Relaxed crystal structures

MnIn24Si11S36 (P1), relaxed in r2SCAN+rVV10:
{"group": "P1", "cell": {"a": 12.254, "b": 12.257, "c": 14.145, "alpha": 97.25, "beta": 117.27, "gamma": 101.07}, "sites": [["In", "1a", 0.5891, 0.1539, 0.192], ["In", "1a", 0.0954, 0.4916, 0.1044], ["In", "1a", 0.0391, 0.2715, 0.7802], ["In", "1a", 0.6114, 0.4251, 0.4763], ["In", "1a", 0.9232, 0.4811, 0.8441], ["In", "1a", 0.3383, 0.8773, 0.7326], ["In", "1a", 0.3556, 0.5952, 0.4297], ["In", "1a", 0.9708, 0.7099, 0.177], ["In", "1a", 0.3071, 0.7879, 0.5215], ["In", "1a", 0.7405, 0.2104, 0.4596], ["In", "1a", 0.6821, 0.9629, 0.0835], ["In", "1a", 0.2949, 0.0737, 0.8252], ["In", "1a", 0.4203, 0.4488, 0.8031], ["In", "1a", 0.8984, 0.8444, 0.756], ["In", "1a", 0.8426, 0.6119, 0.4206], ["In", "1a", 0.4603, 0.7293, 0.1698], ["In", "1a", 0.7404, 0.8074, 0.4953], ["In", "1a", 0.2338, 0.221, 0.4564], ["In", "1a", 0.1804, 0.9254, 0.1001], ["In", "1a", 0.8118, 0.0579, 0.8388], ["In", "1a", 0.1286, 0.142, 0.2005], ["In", "1a", 0.5203, 0.5295, 0.0568], ["In", "1a", 0.587, 0.2904, 0.7759], ["In", "1a", 0.0788, 0.388, 0.4859], ["Mn", "1a", 0.3794, 0.4158, 0.2447], ["Si", "1a", 0.31, 0.2403, 0.0301], ["Si", "1a", 0.6565, 0.7759, 0.8733], ["Si", "1a", 0.6309, 0.6006, 0.6989], ["Si", "1a", 0.0241, 0.0735, 0.5659], ["Si", "1a", 0.9959, 0.8984, 0.3912], ["Si", "1a", 0.1848, 0.743, 0.9042], ["Si", "1a", 0.1361, 0.5759, 0.7089], ["Si", "1a", 0.5163, 0.0931, 0.5536], ["Si", "1a", 0.4648, 0.9241, 0.3589], ["Si", "1a", 0.8337, 0.4193, 0.219], ["Si", "1a", 0.8196, 0.2541, 0.0434], ["S", "1a", 0.2095, 0.4137, 0.2875], ["S", "1a", 0.4581, 0.2361, -0.0099], ["S", "1a", 0.1459, 0.1069, 0.9059], ["S", "1a", 0.5204, 0.6002, 0.3659], ["S", "1a", 0.2938, 0.4108, 0.0479], ["S", "1a", 0.3611, 0.2124, 0.1881], ["S", "1a", 0.5005, 0.7958, 0.8935], ["S", "1a", 0.7798, 0.5895, 0.6678], ["S", "1a", 0.4625, 0.4739, 0.5802], ["S", "1a", 0.828, 0.8943, -0.0076], ["S", "1a", 0.6131, 0.7735, 0.7061], ["S", "1a", 0.675, 0.6015, 0.8665], ["S", "1a", 0.8784, 0.084, 0.6008], ["S", "1a", 0.1518, 0.8798, 0.3699], ["S", "1a", 0.8249, 0.7789, 0.2722], ["S", "1a", 0.1941, 0.2018, 0.683], ["S", "1a", 0.9761, 0.0723, 0.3975], ["S", "1a", 0.0444, 0.9018, 0.5592], ["S", "1a", 0.0316, 0.7318, 0.9351], ["S", "1a", 0.2654, 0.569, 0.6523], ["S", "1a", 0.9625, 0.4508, 0.6049], ["S", "1a", 0.3407, 0.8799, 0.018], ["S", "1a", 0.1222, 0.7521, 0.7336], ["S", "1a", 0.2108, 0.5734, 0.8804], ["S", "1a", 0.3968, 0.105, 0.6191], ["S", "1a", 0.615, 0.9253, 0.3258], ["S", "1a", 0.3038, 0.7885, 0.2467], ["S", "1a", 0.6907, 0.2207, 0.6467], ["S", "1a", 0.4374, 0.0932, 0.3816], ["S", "1a", 0.5281, 0.9164, 0.5293], ["S", "1a", 0.6765, 0.4297, 0.2402], ["S", "1a", 0.9767, 0.2428, 0.0214], ["S", "1a", 0.6546, 0.1323, 0.9156], ["S", "1a", -0.0007, 0.5426, 0.3463], ["S", "1a", 0.8021, 0.4281, 0.0564], ["S", "1a", 0.8559, 0.2467, 0.2073]]}

In24CrSi11S36 (P1), relaxed in r2SCAN+rVV10:
{"group": "P1", "cell": {"a": 12.19, "b": 12.269, "c": 14.169, "alpha": 97.03, "beta": 117.42, "gamma": 101.11}, "sites": [["In", "1a", 0.5891, 0.1539, 0.192], ["In", "1a", 0.1113, 0.485, 0.1098], ["In", "1a", 0.0382, 0.2747, 0.7776], ["In", "1a", 0.6056, 0.4254, 0.4745], ["In", "1a", 0.9245, 0.4834, 0.8508], ["In", "1a", 0.3354, 0.8791, 0.7291], ["In", "1a", 0.3534, 0.5972, 0.4287], ["In", "1a", 0.967, 0.7108, 0.1753], ["In", "1a", 0.3041, 0.7899, 0.5188], ["In", "1a", 0.7417, 0.2118, 0.4599], ["In", "1a", 0.6762, 0.9643, 0.0776], ["In", "1a", 0.2939, 0.0737, 0.8253], ["In", "1a", 0.4226, 0.4491, 0.8069], ["In", "1a", 0.898, 0.8466, 0.7515], ["In", "1a", 0.8446, 0.6121, 0.4204], ["In", "1a", 0.4609, 0.7266, 0.1755], ["In", "1a", 0.7405, 0.8117, 0.491], ["In", "1a", 0.2309, 0.2241, 0.4483], ["In", "1a", 0.1782, 0.9258, 0.0934], ["In", "1a", 0.8134, 0.059, 0.8391], ["In", "1a", 0.1221, 0.1306, 0.1958], ["In", "1a", 0.5271, 0.5396, 0.0582], ["In", "1a", 0.5844, 0.2906, 0.7729], ["In", "1a", 0.0812, 0.3896, 0.4864], ["Cr", "1a", 0.3959, 0.4156, 0.2512], ["Si", "1a", 0.3099, 0.2424, 0.0286], ["Si", "1a", 0.6561, 0.7769, 0.8714], ["Si", "1a", 0.6327, 0.6026, 0.6979], ["Si", "1a", 0.0241, 0.0758, 0.5656], ["Si", "1a", 0.9933, 0.9009, 0.3902], ["Si", "1a", 0.1825, 0.7441, 0.9006], ["Si", "1a", 0.1359, 0.5753, 0.708], ["Si", "1a", 0.5142, 0.0946, 0.5514], ["Si", "1a", 0.4618, 0.9278, 0.3559], ["Si", "1a", 0.8334, 0.4205, 0.2164], ["Si", "1a", 0.8197, 0.2554, 0.0424], ["S", "1a", 0.2271, 0.4078, 0.2944], ["S", "1a", 0.4595, 0.2339, -0.0092], ["S", "1a", 0.1435, 0.1116, 0.903], ["S", "1a", 0.5117, 0.6089, 0.3563], ["S", "1a", 0.3063, 0.4163, 0.0531], ["S", "1a", 0.3515, 0.2135, 0.1846], ["S", "1a", 0.4983, 0.796, 0.8901], ["S", "1a", 0.7804, 0.5892, 0.6653], ["S", "1a", 0.4629, 0.4769, 0.5793], ["S", "1a", 0.8271, 0.8961, -0.0084], ["S", "1a", 0.6145, 0.7753, 0.7049], ["S", "1a", 0.6763, 0.6033, 0.8652], ["S", "1a", 0.8776, 0.085, 0.601], ["S", "1a", 0.1491, 0.8822, 0.3678], ["S", "1a", 0.8212, 0.7808, 0.2729], ["S", "1a", 0.1944, 0.2039, 0.6828], ["S", "1a", 0.9729, 0.0743, 0.3968], ["S", "1a", 0.044, 0.904, 0.5586], ["S", "1a", 0.0285, 0.7329, 0.9319], ["S", "1a", 0.2677, 0.5687, 0.6536], ["S", "1a", 0.9624, 0.4494, 0.6023], ["S", "1a", 0.337, 0.8834, 0.0118], ["S", "1a", 0.1191, 0.7503, 0.7294], ["S", "1a", 0.2095, 0.5746, 0.8798], ["S", "1a", 0.3955, 0.105, 0.618], ["S", "1a", 0.613, 0.9287, 0.3232], ["S", "1a", 0.2991, 0.7938, 0.2421], ["S", "1a", 0.6884, 0.2242, 0.6428], ["S", "1a", 0.4346, 0.0963, 0.3797], ["S", "1a", 0.5261, 0.918, 0.5258], ["S", "1a", 0.6761, 0.433, 0.2384], ["S", "1a", 0.9792, 0.2422, 0.0232], ["S", "1a", 0.6546, 0.1338, 0.9137], ["S", "1a", 0.0014, 0.5427, 0.3427], ["S", "1a", 0.8018, 0.4285, 0.0539], ["S", "1a", 0.8541, 0.2477, 0.2058]]}

In24VSi11S36 (P1), relaxed in r2SCAN+rVV10:
{"group": "P1", "cell": {"a": 12.51, "b": 12.455, "c": 13.618, "alpha": 97.42, "beta": 114.21, "gamma": 104.55}, "sites": [["In", "1a", 0.5891, 0.1539, 0.192], ["In", "1a", 0.084, 0.4949, 0.1219], ["In", "1a", 0.0639, 0.27, 0.8125], ["In", "1a", 0.6212, 0.3745, 0.5132], ["In", "1a", 0.9337, 0.4744, 0.8446], ["In", "1a", 0.4176, 0.8362, 0.7964], ["In", "1a", 0.3932, 0.6102, 0.4764], ["In", "1a", 0.9583, 0.7135, 0.176], ["In", "1a", 0.2629, 0.8183, 0.5187], ["In", "1a", 0.7537, 0.1648, 0.4637], ["In", "1a", 0.7219, 0.9394, 0.1405], ["In", "1a", 0.2868, 0.0436, 0.8387], ["In", "1a", 0.4239, 0.4721, 0.8288], ["In", "1a", 0.9214, 0.8411, 0.8082], ["In", "1a", 0.8791, 0.6023, 0.4722], ["In", "1a", 0.4627, 0.7116, 0.1773], ["In", "1a", 0.7667, 0.8103, 0.5281], ["In", "1a", 0.2469, 0.1745, 0.4637], ["In", "1a", 0.2278, 0.9248, 0.144], ["In", "1a", 0.7915, 0.0504, 0.8416], ["In", "1a", 0.1026, 0.126, 0.1736], ["In", "1a", 0.5727, 0.496, 0.1062], ["In", "1a", 0.5623, 0.2691, 0.8118], ["In", "1a", 0.1153, 0.3847, 0.4975], ["V", "1a", 0.3715, 0.4134, 0.2647], ["Si", "1a", 0.3151, 0.2401, 0.0592], ["Si", "1a", 0.6989, 0.7443, 0.9231], ["Si", "1a", 0.6516, 0.5752, 0.73], ["Si", "1a", 0.0317, 0.0763, 0.5891], ["Si", "1a", 0.9812, 0.9079, 0.3922], ["Si", "1a", 0.1985, 0.7404, 0.9212], ["Si", "1a", 0.1471, 0.5749, 0.7237], ["Si", "1a", 0.5306, 0.0774, 0.588], ["Si", "1a", 0.4856, 0.907, 0.3959], ["Si", "1a", 0.857, 0.4105, 0.2544], ["Si", "1a", 0.8175, 0.2412, 0.0635], ["S", "1a", 0.2256, 0.416, 0.3093], ["S", "1a", 0.4555, 0.2417, 0.0107], ["S", "1a", 0.1467, 0.1078, 0.9509], ["S", "1a", 0.5348, 0.5601, 0.3744], ["S", "1a", 0.3011, 0.41, 0.0799], ["S", "1a", 0.3789, 0.2304, 0.2293], ["S", "1a", 0.5558, 0.7401, 0.9664], ["S", "1a", 0.7904, 0.5758, 0.6818], ["S", "1a", 0.483, 0.4442, 0.6249], ["S", "1a", 0.8656, 0.8765, 0.0301], ["S", "1a", 0.6364, 0.7462, 0.749], ["S", "1a", 0.7166, 0.5745, 0.9041], ["S", "1a", 0.8919, 0.0737, 0.6368], ["S", "1a", 0.1245, 0.9154, 0.3478], ["S", "1a", 0.817, 0.7748, 0.284], ["S", "1a", 0.1986, 0.2077, 0.6967], ["S", "1a", 0.9665, 0.0794, 0.415], ["S", "1a", 0.046, 0.9049, 0.5664], ["S", "1a", 0.0572, 0.7315, 0.9683], ["S", "1a", 0.2859, 0.5814, 0.6735], ["S", "1a", 0.9805, 0.4423, 0.6188], ["S", "1a", 0.3635, 0.8737, 0.03], ["S", "1a", 0.1324, 0.7457, 0.7478], ["S", "1a", 0.2165, 0.571, 0.8975], ["S", "1a", 0.3896, 0.0747, 0.634], ["S", "1a", 0.6289, 0.9105, 0.353], ["S", "1a", 0.3202, 0.7734, 0.2882], ["S", "1a", 0.6969, 0.2108, 0.694], ["S", "1a", 0.4667, 0.0765, 0.4134], ["S", "1a", 0.5475, 0.907, 0.5704], ["S", "1a", 0.7103, 0.407, 0.2932], ["S", "1a", 0.9617, 0.2448, 0.021], ["S", "1a", 0.6528, 0.1089, 0.952], ["S", "1a", 0.0207, 0.5436, 0.3665], ["S", "1a", 0.8023, 0.4125, 0.0812], ["S", "1a", 0.875, 0.2407, 0.237]]}

In24VSi11S36 (P1), relaxed in r2SCAN:
{"group": "P1", "cell": {"a": 12.818, "b": 12.758, "c": 13.824, "alpha": 98.14, "beta": 114.35, "gamma": 103.77}, "sites": [["In", "1a", 0.5891, 0.1539, 0.192], ["In", "1a", 0.0769, 0.4753, 0.1146], ["In", "1a", 0.0598, 0.2538, 0.809], ["In", "1a", 0.6156, 0.3711, 0.5076], ["In", "1a", 0.9369, 0.465, 0.8325], ["In", "1a", 0.4141, 0.8137, 0.7868], ["In", "1a", 0.3948, 0.5994, 0.4743], ["In", "1a", 0.9481, 0.7071, 0.17], ["In", "1a", 0.2659, 0.8146, 0.5103], ["In", "1a", 0.7516, 0.1458, 0.4618], ["In", "1a", 0.7188, 0.9266, 0.1361], ["In", "1a", 0.2852, 0.0377, 0.8359], ["In", "1a", 0.4282, 0.4652, 0.8206], ["In", "1a", 0.9159, 0.8139, 0.7892], ["In", "1a", 0.8832, 0.587, 0.4721], ["In", "1a", 0.4549, 0.7065, 0.1695], ["In", "1a", 0.7667, 0.7989, 0.5022], ["In", "1a", 0.242, 0.1495, 0.4477], ["In", "1a", 0.2253, 0.9092, 0.1394], ["In", "1a", 0.7865, 0.0448, 0.8354], ["In", "1a", 0.101, 0.1106, 0.151], ["In", "1a", 0.5661, 0.4777, 0.1019], ["In", "1a", 0.56, 0.2541, 0.8074], ["In", "1a", 0.1121, 0.3765, 0.491], ["V", "1a", 0.3659, 0.4042, 0.2606], ["Si", "1a", 0.314, 0.2343, 0.0584], ["Si", "1a", 0.6968, 0.7336, 0.9211], ["Si", "1a", 0.652, 0.5702, 0.7281], ["Si", "1a", 0.0322, 0.0654, 0.5894], ["Si", "1a", 0.9831, 0.903, 0.3929], ["Si", "1a", 0.1959, 0.7278, 0.9185], ["Si", "1a", 0.1479, 0.5674, 0.7218], ["Si", "1a", 0.5272, 0.0662, 0.5837], ["Si", "1a", 0.4834, 0.9007, 0.3922], ["Si", "1a", 0.8525, 0.3978, 0.2502], ["Si", "1a", 0.814, 0.2336, 0.0596], ["S", "1a", 0.2255, 0.4119, 0.3058], ["S", "1a", 0.4495, 0.2334, 0.0091], ["S", "1a", 0.1494, 0.1054, 0.9528], ["S", "1a", 0.5287, 0.5418, 0.372], ["S", "1a", 0.2994, 0.4002, 0.0782], ["S", "1a", 0.3759, 0.2257, 0.2263], ["S", "1a", 0.5549, 0.7299, 0.9605], ["S", "1a", 0.7852, 0.5684, 0.6779], ["S", "1a", 0.4869, 0.4444, 0.6238], ["S", "1a", 0.8585, 0.8599, 0.0324], ["S", "1a", 0.6407, 0.739, 0.7507], ["S", "1a", 0.7137, 0.567, 0.8988], ["S", "1a", 0.8925, 0.0603, 0.6324], ["S", "1a", 0.1173, 0.9057, 0.3424], ["S", "1a", 0.82, 0.7758, 0.2898], ["S", "1a", 0.1936, 0.1917, 0.7007], ["S", "1a", 0.9719, 0.0719, 0.4189], ["S", "1a", 0.0491, 0.8988, 0.5642], ["S", "1a", 0.0564, 0.7214, 0.962], ["S", "1a", 0.2808, 0.5711, 0.6697], ["S", "1a", 0.9839, 0.4403, 0.6189], ["S", "1a", 0.3572, 0.8551, 0.0292], ["S", "1a", 0.1359, 0.7358, 0.7486], ["S", "1a", 0.2139, 0.562, 0.8925], ["S", "1a", 0.3882, 0.0643, 0.6271], ["S", "1a", 0.6201, 0.9036, 0.3455], ["S", "1a", 0.3219, 0.771, 0.287], ["S", "1a", 0.6893, 0.1944, 0.6906], ["S", "1a", 0.4661, 0.0673, 0.412], ["S", "1a", 0.545, 0.8999, 0.5639], ["S", "1a", 0.7107, 0.3981, 0.2898], ["S", "1a", 0.9542, 0.2369, 0.017], ["S", "1a", 0.6536, 0.106, 0.9481], ["S", "1a", 0.013, 0.5253, 0.3623], ["S", "1a", 0.7997, 0.4017, 0.0801], ["S", "1a", 0.8683, 0.2311, 0.2301]]}

FeIn24Si11S36 (P1), relaxed in r2SCAN+rVV10:
{"group": "P1", "cell": {"a": 12.255, "b": 12.304, "c": 14.064, "alpha": 97.52, "beta": 116.62, "gamma": 101.53}, "sites": [["In", "1a", 0.5891, 0.1539, 0.192], ["In", "1a", 0.1019, 0.4866, 0.0972], ["In", "1a", 0.0442, 0.2647, 0.7826], ["In", "1a", 0.6135, 0.4148, 0.4636], ["In", "1a", 0.9215, 0.4773, 0.8336], ["In", "1a", 0.3434, 0.8716, 0.7305], ["In", "1a", 0.3621, 0.5881, 0.4293], ["In", "1a", 0.9765, 0.7008, 0.1758], ["In", "1a", 0.3128, 0.782, 0.5187], ["In", "1a", 0.7518, 0.204, 0.459], ["In", "1a", 0.6809, 0.9624, 0.0765], ["In", "1a", 0.2997, 0.0673, 0.8238], ["In", "1a", 0.4235, 0.4432, 0.7976], ["In", "1a", 0.9049, 0.8336, 0.7534], ["In", "1a", 0.8471, 0.606, 0.4221], ["In", "1a", 0.4656, 0.7262, 0.1618], ["In", "1a", 0.7468, 0.8106, 0.4911], ["In", "1a", 0.2415, 0.2139, 0.4597], ["In", "1a", 0.1874, 0.9228, 0.1008], ["In", "1a", 0.8179, 0.0507, 0.8352], ["In", "1a", 0.1339, 0.1415, 0.2008], ["In", "1a", 0.5272, 0.521, 0.0546], ["In", "1a", 0.5938, 0.2857, 0.7745], ["In", "1a", 0.0792, 0.379, 0.4822], ["Fe", "1a", 0.3668, 0.4193, 0.2358], ["Si", "1a", 0.3145, 0.2364, 0.029], ["Si", "1a", 0.6596, 0.7713, 0.8689], ["Si", "1a", 0.6349, 0.5955, 0.6943], ["Si", "1a", 0.0302, 0.0662, 0.5653], ["Si", "1a", 1.0025, 0.89, 0.3907], ["Si", "1a", 0.1905, 0.7387, 0.9026], ["Si", "1a", 0.1422, 0.5691, 0.7084], ["Si", "1a", 0.5217, 0.088, 0.5498], ["Si", "1a", 0.4697, 0.9187, 0.3545], ["Si", "1a", 0.8381, 0.4136, 0.2173], ["Si", "1a", 0.8242, 0.2486, 0.0407], ["S", "1a", 0.2091, 0.4085, 0.2841], ["S", "1a", 0.4628, 0.2303, -0.0114], ["S", "1a", 0.1519, 0.0998, 0.9065], ["S", "1a", 0.5201, 0.5866, 0.3567], ["S", "1a", 0.2974, 0.4058, 0.0438], ["S", "1a", 0.3647, 0.2215, 0.1908], ["S", "1a", 0.5031, 0.7903, 0.8891], ["S", "1a", 0.784, 0.586, 0.6631], ["S", "1a", 0.4673, 0.4672, 0.5763], ["S", "1a", 0.83, 0.8908, -0.012], ["S", "1a", 0.6169, 0.7675, 0.7011], ["S", "1a", 0.6779, 0.5977, 0.8625], ["S", "1a", 0.8835, 0.0754, 0.5996], ["S", "1a", 0.1579, 0.8718, 0.3683], ["S", "1a", 0.8313, 0.7698, 0.2737], ["S", "1a", 0.1995, 0.1951, 0.6822], ["S", "1a", 0.9836, 0.0634, 0.3964], ["S", "1a", 0.05, 0.8951, 0.5594], ["S", "1a", 0.0371, 0.7281, 0.9339], ["S", "1a", 0.269, 0.561, 0.6484], ["S", "1a", 0.9684, 0.4432, 0.6088], ["S", "1a", 0.3462, 0.8769, 0.0151], ["S", "1a", 0.1279, 0.7448, 0.731], ["S", "1a", 0.2183, 0.5706, 0.8808], ["S", "1a", 0.4025, 0.0996, 0.6167], ["S", "1a", 0.6204, 0.922, 0.3209], ["S", "1a", 0.3098, 0.7823, 0.2427], ["S", "1a", 0.6964, 0.2151, 0.6429], ["S", "1a", 0.4426, 0.0872, 0.3775], ["S", "1a", 0.5327, 0.9115, 0.5253], ["S", "1a", 0.6803, 0.4241, 0.2378], ["S", "1a", 0.9818, 0.2371, 0.0193], ["S", "1a", 0.6593, 0.1271, 0.912], ["S", "1a", 0.0036, 0.5357, 0.3456], ["S", "1a", 0.8081, 0.4222, 0.0544], ["S", "1a", 0.8571, 0.2406, 0.2043]]}

CoIn24Si11S36 (P1), relaxed in r2SCAN+rVV10:
{"group": "P1", "cell": {"a": 12.24, "b": 12.293, "c": 14.084, "alpha": 97.42, "beta": 116.92, "gamma": 101.47}, "sites": [["In", "1a", 0.5891, 0.1539, 0.192], ["In", "1a", 0.0937, 0.4905, 0.0987], ["In", "1a", 0.0405, 0.2659, 0.7811], ["In", "1a", 0.6112, 0.4188, 0.4665], ["In", "1a", 0.9217, 0.4788, 0.8367], ["In", "1a", 0.3411, 0.8738, 0.7313], ["In", "1a", 0.3604, 0.59, 0.428], ["In", "1a", 0.9722, 0.7042, 0.1761], ["In", "1a", 0.3106, 0.7821, 0.5198], ["In", "1a", 0.7444, 0.2073, 0.4594], ["In", "1a", 0.6809, 0.9613, 0.0798], ["In", "1a", 0.2972, 0.0692, 0.8254], ["In", "1a", 0.4227, 0.4457, 0.8028], ["In", "1a", 0.9007, 0.8374, 0.7522], ["In", "1a", 0.8474, 0.6062, 0.4233], ["In", "1a", 0.4613, 0.7261, 0.1639], ["In", "1a", 0.7415, 0.8058, 0.4887], ["In", "1a", 0.2376, 0.2161, 0.456], ["In", "1a", 0.1858, 0.9248, 0.1008], ["In", "1a", 0.8138, 0.0524, 0.8356], ["In", "1a", 0.1315, 0.1431, 0.1992], ["In", "1a", 0.527, 0.5252, 0.0588], ["In", "1a", 0.5877, 0.2862, 0.774], ["In", "1a", 0.0808, 0.3823, 0.4842], ["Co", "1a", 0.3613, 0.4155, 0.2304], ["Si", "1a", 0.3136, 0.2399, 0.0305], ["Si", "1a", 0.6583, 0.7723, 0.871], ["Si", "1a", 0.6326, 0.5968, 0.6955], ["Si", "1a", 0.0267, 0.0684, 0.5657], ["Si", "1a", 0.9992, 0.8926, 0.391], ["Si", "1a", 0.1869, 0.7405, 0.9026], ["Si", "1a", 0.1391, 0.5712, 0.7082], ["Si", "1a", 0.5182, 0.0891, 0.5509], ["Si", "1a", 0.4671, 0.9196, 0.3561], ["Si", "1a", 0.8369, 0.4146, 0.2184], ["Si", "1a", 0.8209, 0.2494, 0.0407], ["S", "1a", 0.2079, 0.4122, 0.2815], ["S", "1a", 0.4611, 0.2335, -0.0103], ["S", "1a", 0.1503, 0.1029, 0.909], ["S", "1a", 0.5154, 0.5823, 0.3542], ["S", "1a", 0.2964, 0.4096, 0.0457], ["S", "1a", 0.3648, 0.2252, 0.1931], ["S", "1a", 0.5016, 0.7913, 0.891], ["S", "1a", 0.782, 0.588, 0.6643], ["S", "1a", 0.4643, 0.4689, 0.5771], ["S", "1a", 0.8293, 0.8918, -0.0094], ["S", "1a", 0.6148, 0.7692, 0.7032], ["S", "1a", 0.6767, 0.5984, 0.8639], ["S", "1a", 0.8795, 0.0773, 0.5994], ["S", "1a", 0.1546, 0.8735, 0.3689], ["S", "1a", 0.8273, 0.7725, 0.2731], ["S", "1a", 0.1967, 0.1971, 0.6836], ["S", "1a", 0.9807, 0.0663, 0.397], ["S", "1a", 0.0463, 0.897, 0.5594], ["S", "1a", 0.0336, 0.7313, 0.9338], ["S", "1a", 0.2683, 0.5638, 0.6509], ["S", "1a", 0.9653, 0.445, 0.6055], ["S", "1a", 0.3442, 0.8775, 0.0159], ["S", "1a", 0.1247, 0.7469, 0.7312], ["S", "1a", 0.2126, 0.5712, 0.8802], ["S", "1a", 0.3972, 0.1006, 0.6156], ["S", "1a", 0.617, 0.9219, 0.3217], ["S", "1a", 0.3061, 0.7832, 0.2443], ["S", "1a", 0.6933, 0.2165, 0.6456], ["S", "1a", 0.4403, 0.0884, 0.3784], ["S", "1a", 0.5307, 0.9131, 0.5271], ["S", "1a", 0.6799, 0.4243, 0.2403], ["S", "1a", 0.9781, 0.2394, 0.0182], ["S", "1a", 0.6553, 0.1275, 0.9125], ["S", "1a", 0.0033, 0.5376, 0.3459], ["S", "1a", 0.8046, 0.4233, 0.055], ["S", "1a", 0.8566, 0.2416, 0.2051]]}

NiIn24Si11S36 (P1), relaxed in r2SCAN+rVV10:
{"group": "P1", "cell": {"a": 12.209, "b": 12.223, "c": 14.19, "alpha": 97.27, "beta": 118.16, "gamma": 100.45}, "sites": [["In", "1a", 0.5891, 0.1539, 0.192], ["In", "1a", 0.1013, 0.4821, 0.1022], ["In", "1a", 0.0273, 0.2697, 0.7723], ["In", "1a", 0.58, 0.4199, 0.4641], ["In", "1a", 0.9145, 0.4798, 0.847], ["In", "1a", 0.3259, 0.87, 0.7264], ["In", "1a", 0.3414, 0.5914, 0.4181], ["In", "1a", 0.9531, 0.7058, 0.1664], ["In", "1a", 0.2926, 0.7821, 0.5141], ["In", "1a", 0.7167, 0.2132, 0.4574], ["In", "1a", 0.6731, 0.9549, 0.082], ["In", "1a", 0.2842, 0.0676, 0.8212], ["In", "1a", 0.4168, 0.4437, 0.8133], ["In", "1a", 0.8788, 0.8425, 0.7344], ["In", "1a", 0.8452, 0.6021, 0.4215], ["In", "1a", 0.4403, 0.7257, 0.1615], ["In", "1a", 0.7232, 0.7924, 0.4734], ["In", "1a", 0.2198, 0.2091, 0.4482], ["In", "1a", 0.1656, 0.926, 0.0863], ["In", "1a", 0.8016, 0.0497, 0.8345], ["In", "1a", 0.1222, 0.1412, 0.1949], ["In", "1a", 0.518, 0.5336, 0.0638], ["In", "1a", 0.5679, 0.2806, 0.7704], ["In", "1a", 0.0772, 0.3828, 0.4839], ["Ni", "1a", 0.3885, 0.4046, 0.247], ["Si", "1a", 0.3038, 0.2371, 0.0274], ["Si", "1a", 0.6487, 0.7686, 0.87], ["Si", "1a", 0.6193, 0.5934, 0.6916], ["Si", "1a", 0.0103, 0.0714, 0.5597], ["Si", "1a", 0.9796, 0.8945, 0.3845], ["Si", "1a", 0.169, 0.738, 0.8942], ["Si", "1a", 0.1258, 0.5678, 0.7036], ["Si", "1a", 0.5027, 0.0839, 0.5511], ["Si", "1a", 0.448, 0.9203, 0.3515], ["Si", "1a", 0.8302, 0.4126, 0.2142], ["Si", "1a", 0.8116, 0.2492, 0.0363], ["S", "1a", 0.22, 0.4019, 0.2808], ["S", "1a", 0.4502, 0.231, -0.014], ["S", "1a", 0.1362, 0.1063, 0.9008], ["S", "1a", 0.5028, 0.5937, 0.3504], ["S", "1a", 0.2973, 0.4109, 0.0582], ["S", "1a", 0.3568, 0.2095, 0.186], ["S", "1a", 0.4914, 0.788, 0.8891], ["S", "1a", 0.7635, 0.577, 0.6552], ["S", "1a", 0.4471, 0.4697, 0.5717], ["S", "1a", 0.8202, 0.8871, -0.0079], ["S", "1a", 0.6045, 0.7681, 0.7027], ["S", "1a", 0.6672, 0.593, 0.86], ["S", "1a", 0.864, 0.0834, 0.5937], ["S", "1a", 0.1355, 0.8759, 0.3627], ["S", "1a", 0.807, 0.7746, 0.266], ["S", "1a", 0.1826, 0.1985, 0.6781], ["S", "1a", 0.959, 0.069, 0.3903], ["S", "1a", 0.0321, 0.8995, 0.5538], ["S", "1a", 0.0139, 0.7313, 0.9219], ["S", "1a", 0.2603, 0.5606, 0.6534], ["S", "1a", 0.9518, 0.4428, 0.5932], ["S", "1a", 0.3268, 0.8749, 0.0077], ["S", "1a", 0.1081, 0.7433, 0.723], ["S", "1a", 0.1957, 0.5668, 0.8755], ["S", "1a", 0.3824, 0.0924, 0.6156], ["S", "1a", 0.5964, 0.9226, 0.3162], ["S", "1a", 0.2842, 0.7869, 0.2371], ["S", "1a", 0.677, 0.2131, 0.6472], ["S", "1a", 0.4217, 0.09, 0.3797], ["S", "1a", 0.5155, 0.9078, 0.5218], ["S", "1a", 0.676, 0.4208, 0.2413], ["S", "1a", 0.9672, 0.2377, 0.0114], ["S", "1a", 0.645, 0.1256, 0.9095], ["S", "1a", -0.0014, 0.5371, 0.3395], ["S", "1a", 0.7899, 0.4219, 0.0498], ["S", "1a", 0.8557, 0.2405, 0.2017]]}
